Relaxed structures: AgZnGaSe3

Films of AgZnGaSe3 with (010) faces were cut to different thicknesses. Each has the bulk's composition, and bare surfaces. Indices refer to the conventional cell of the ordered crystal (Cm). The in-plane lattice was held at the bulk's, and all atoms relaxed.

The (010) surface of AgZnGaSe3 (Cm), 4.0 Å film, relaxed in HSE06:
12
Lattice="12.2627 0.0062 0 -0.011 5.9505 0 0 0 14.9997" pbc="T T F"
Se 12.25 4.044 6.229
Se 8.318 4.294 6.308
Se 3.977 4.372 6.419
Ga 10.248 3.217 7.129
Ag 6.158 3.145 7.238
Zn 2.009 3.199 7.229
Ag 0.032 0.167 7.762
Zn 8.146 0.227 7.771
Ga 4.122 0.238 7.87
Se 10.114 1.4 8.581
Se 2.192 1.315 8.692
Se 6.124 1.065 8.771

The (010) surface of AgZnGaSe3 (Cm), 4.0 Å film, relaxed in PBEsol:
12
Lattice="12.1246 0.0002 0 -0.0137 5.8563 0 0 0 14.9997" pbc="T T F"
Se -0.001 3.993 6.171
Se 8.174 4.223 6.331
Se 3.966 4.278 6.422
Ga 10.138 3.175 7.127
Zn 1.978 3.163 7.212
Ag 6.083 3.066 7.277
Ag 0.028 0.138 7.723
Zn 8.048 0.235 7.787
Ga 4.083 0.247 7.873
Se 10.036 1.35 8.578
Se 2.119 1.294 8.669
Se 6.069 1.065 8.829

The (010) surface of AgZnGaSe3 (Cm), 4.0 Å film, relaxed in r2SCAN:
12
Lattice="12.2108 0.0011 0 -0.0134 5.9285 0 0 0 14.9997" pbc="T T F"
Se -0.008 4.013 6.2
Se 8.266 4.284 6.321
Se 3.967 4.349 6.438
Ga 10.204 3.208 7.121
Zn 1.993 3.195 7.225
Ag 6.135 3.121 7.275
Ag 0.036 0.156 7.724
Zn 8.105 0.231 7.774
Ga 4.105 0.243 7.878
Se 10.079 1.385 8.562
Se 2.167 1.319 8.678
Se 6.105 1.049 8.799

The (010) surface of AgZnGaSe3 (Cm), 6.0 Å film, relaxed in HSE06:
18
Lattice="12.2627 0.0062 0 -0.011 5.9505 0 0 0 16.9995" pbc="T T F"
Se 0.023 4.208 6.144
Se 8.375 4.505 6.338
Se 3.934 4.566 6.418
Zn 2.071 3.174 6.932
Ag 6.128 3.22 6.918
Ga 10.289 3.306 6.903
Se 6.117 1.132 8.5
Se 2.074 1.324 8.5
Se 10.179 1.501 8.5
Ag 12.247 5.533 8.5
Zn 8.013 5.584 8.5
Ga 4.085 5.764 8.5
Zn 2.071 3.174 10.068
Ag 6.128 3.22 10.082
Ga 10.289 3.306 10.097
Se 3.934 4.566 10.582
Se 8.375 4.505 10.661
Se 0.023 4.208 10.855

The (010) surface of AgZnGaSe3 (Cm), 6.0 Å film, relaxed in PBEsol:
18
Lattice="12.1246 0.0002 0 -0.0137 5.8563 0 0 0 16.9995" pbc="T T F"
Se 0.042 4.162 6.149
Se 8.273 4.449 6.347
Se 3.896 4.471 6.42
Zn 2.039 3.122 6.992
Ag 6.085 3.25 7.011
Ga 10.181 3.248 6.952
Se 6.053 1.149 8.5
Se 1.983 1.25 8.5
Se 10.066 1.391 8.5
Ag 12.061 5.33 8.5
Zn 7.916 5.496 8.5
Ga 4.034 5.67 8.5
Zn 2.039 3.122 10.008
Ag 6.085 3.25 9.988
Ga 10.181 3.248 10.047
Se 3.896 4.471 10.58
Se 8.273 4.449 10.652
Se 0.042 4.162 10.851

The (010) surface of AgZnGaSe3 (Cm), 6.0 Å film, relaxed in r2SCAN:
18
Lattice="12.2108 0.0011 0 -0.0134 5.9285 0 0 0 16.9995" pbc="T T F"
Se 0.03 4.184 6.134
Se 8.346 4.496 6.345
Se 3.909 4.543 6.424
Ga 10.25 3.288 6.919
Zn 2.054 3.169 6.963
Ag 6.112 3.254 6.99
Se 6.096 1.121 8.5
Se 2.038 1.31 8.5
Se 10.136 1.472 8.5
Ag 12.182 5.439 8.5
Zn 7.973 5.549 8.5
Ga 4.056 5.748 8.5
Zn 2.054 3.169 10.037
Ag 6.112 3.254 10.009
Ga 10.25 3.288 10.081
Se 3.909 4.543 10.575
Se 8.346 4.496 10.655
Se 0.03 4.184 10.866

The (010) surface of AgZnGaSe3 (Cm), 8.0 Å film, relaxed in HSE06:
24
Lattice="12.2627 0.0062 0 -0.011 5.9505 0 0 0 18.9992" pbc="T T F"
Se -0.002 4.12 6.099
Se 8.405 4.502 6.3
Se 3.931 4.564 6.394
Ag 6.162 3.301 6.927
Zn 2.036 3.25 7.044
Ga 10.284 3.318 7.028
Ag 12.237 5.716 8.247
Ga 4.102 5.893 8.346
Zn 8.107 5.768 8.35
Se 6.127 1.223 8.503
Se 2.126 1.385 8.569
Se 10.141 1.495 8.576
Se 8.252 4.363 10.43
Se 4.004 4.467 10.423
Se 12.253 4.201 10.496
Zn 1.982 2.789 10.649
Ga 10.239 2.921 10.653
Ag 6.111 2.738 10.752
Ga 4.158 0.34 11.971
Zn 8.173 0.278 11.955
Ag 0.036 0.323 12.072
Se 10.068 1.592 12.605
Se 2.279 1.523 12.699
Se 6.135 1.147 12.901

The (010) surface of AgZnGaSe3 (Cm), 8.0 Å film, relaxed in PBEsol:
24
Lattice="12.1246 0.0002 0 -0.0137 5.8563 0 0 0 18.9992" pbc="T T F"
Se 0.027 4.079 6.089
Se 8.299 4.458 6.338
Se 3.907 4.46 6.39
Ag 6.117 3.319 7.032
Zn 2.013 3.199 7.084
Ga 10.192 3.301 7.095
Ag 12.052 5.542 8.25
Ga 4.047 5.782 8.35
Zn 8.005 5.67 8.394
Se 6.06 1.235 8.51
Se 2.041 1.325 8.565
Se 10.044 1.422 8.59
Se 8.096 4.253 10.434
Se 3.975 4.351 10.409
Se -0.009 4.163 10.489
Zn 1.95 2.742 10.605
Ga 10.116 2.854 10.65
Ag 5.996 2.614 10.749
Zn 8.082 0.271 11.915
Ga 4.136 0.373 11.904
Ag 0.062 0.391 11.968
Se 9.976 1.532 12.609
Se 2.244 1.53 12.661
Se 6.097 1.151 12.91

The (010) surface of AgZnGaSe3 (Cm), 8.0 Å film, relaxed in r2SCAN:
24
Lattice="12.2108 0.0011 0 -0.0134 5.9285 0 0 0 18.9992" pbc="T T F"
Se 0.011 4.095 6.092
Se 8.372 4.498 6.317
Se 3.91 4.537 6.405
Ag 6.147 3.335 7.011
Ga 10.247 3.312 7.042
Zn 2.022 3.244 7.071
Ag 12.167 5.651 8.252
Zn 8.073 5.74 8.367
Ga 4.075 5.865 8.353
Se 6.105 1.212 8.501
Se 2.098 1.375 8.57
Se 10.099 1.474 8.574
Se 8.197 4.339 10.429
Se 3.987 4.438 10.425
Se -0.007 4.176 10.499
Zn 1.974 2.775 10.632
Ga 10.187 2.902 10.646
Ag 6.068 2.687 10.748
Zn 8.134 0.28 11.928
Ga 4.148 0.347 11.957
Ag 0.048 0.371 11.988
Se 10.022 1.573 12.594
Se 2.273 1.533 12.682
Se 6.123 1.132 12.908

The (010) surface of AgZnGaSe3 (Cm), 10.0 Å film, relaxed in HSE06:
30
Lattice="12.2627 0.0062 0 -0.011 5.9505 0 0 0 20.9989" pbc="T T F"
Se 0.011 4.131 6.048
Se 8.404 4.544 6.335
Se 3.934 4.605 6.437
Ag 6.157 3.331 6.923
Zn 2.054 3.257 6.996
Ga 10.296 3.355 6.987
Ag 12.244 5.691 8.211
Se 6.123 1.218 8.433
Zn 8.099 5.786 8.409
Ga 4.088 5.896 8.432
Se 2.099 1.387 8.508
Se 10.159 1.506 8.524
Zn 2.024 2.842 10.499
Ag 6.116 2.901 10.499
Ga 10.257 2.967 10.499
Se -0.006 4.252 10.499
Se 8.331 4.448 10.499
Se 3.953 4.506 10.499
Se 2.099 1.387 12.491
Se 10.159 1.506 12.475
Se 6.123 1.218 12.566
Zn 8.099 5.786 12.59
Ga 4.088 5.896 12.567
Ag 12.244 5.691 12.788
Zn 2.054 3.257 14.003
Ga 10.296 3.355 14.012
Ag 6.157 3.331 14.076
Se 3.934 4.605 14.562
Se 8.404 4.544 14.664
Se 0.011 4.131 14.951

The (010) surface of AgZnGaSe3 (Cm), 10.0 Å film, relaxed in PBEsol:
30
Lattice="12.1246 0.0002 0 -0.0137 5.8563 0 0 0 20.9989" pbc="T T F"
Se 0.048 4.092 6.042
Se 8.292 4.486 6.369
Se 3.918 4.506 6.464
Zn 2.03 3.216 7.063
Ga 10.209 3.344 7.055
Ag 6.117 3.356 7.107
Ag 12.06 5.51 8.22
Zn 8.008 5.696 8.433
Se 6.06 1.221 8.485
Se 2.006 1.331 8.525
Se 10.067 1.429 8.524
Ga 4.026 5.799 8.457
Zn 1.979 2.774 10.499
Ag 6.048 2.89 10.499
Ga 10.135 2.879 10.499
Se -0.007 4.206 10.499
Se 3.899 4.386 10.499
Se 8.215 4.371 10.499
Se 6.06 1.221 12.514
Se 2.006 1.331 12.474
Se 10.067 1.429 12.475
Ga 4.026 5.799 12.542
Zn 8.008 5.696 12.565
Ag 12.06 5.51 12.779
Zn 2.03 3.216 13.936
Ga 10.209 3.344 13.944
Ag 6.117 3.356 13.892
Se 3.918 4.506 14.535
Se 8.292 4.486 14.63
Se 0.048 4.092 14.957

The (010) surface of AgZnGaSe3 (Cm), 10.0 Å film, relaxed in r2SCAN:
30
Lattice="12.2108 0.0011 0 -0.0134 5.9285 0 0 0 20.9989" pbc="T T F"
Se 0.026 4.097 6.032
Se 8.369 4.536 6.36
Se 3.918 4.577 6.458
Zn 2.04 3.253 7.031
Ga 10.263 3.352 7.006
Ag 6.144 3.37 7.06
Ag 12.175 5.616 8.2
Zn 8.071 5.764 8.425
Ga 4.056 5.876 8.444
Se 6.101 1.203 8.46
Se 2.064 1.378 8.517
Se 10.123 1.485 8.525
Zn 2.004 2.825 10.499
Ag 6.085 2.917 10.499
Ga 10.212 2.94 10.499
Se -0.006 4.24 10.499
Se 8.296 4.433 10.499
Se 3.917 4.474 10.499
Se 6.101 1.203 12.538
Se 2.064 1.378 12.481
Se 10.123 1.485 12.474
Zn 8.071 5.764 12.574
Ga 4.056 5.876 12.555
Ag 12.175 5.616 12.799
Ag 6.144 3.37 13.939
Zn 2.04 3.253 13.968
Ga 10.263 3.352 13.992
Se 3.918 4.577 14.541
Se 8.369 4.536 14.639
Se 0.026 4.097 14.967
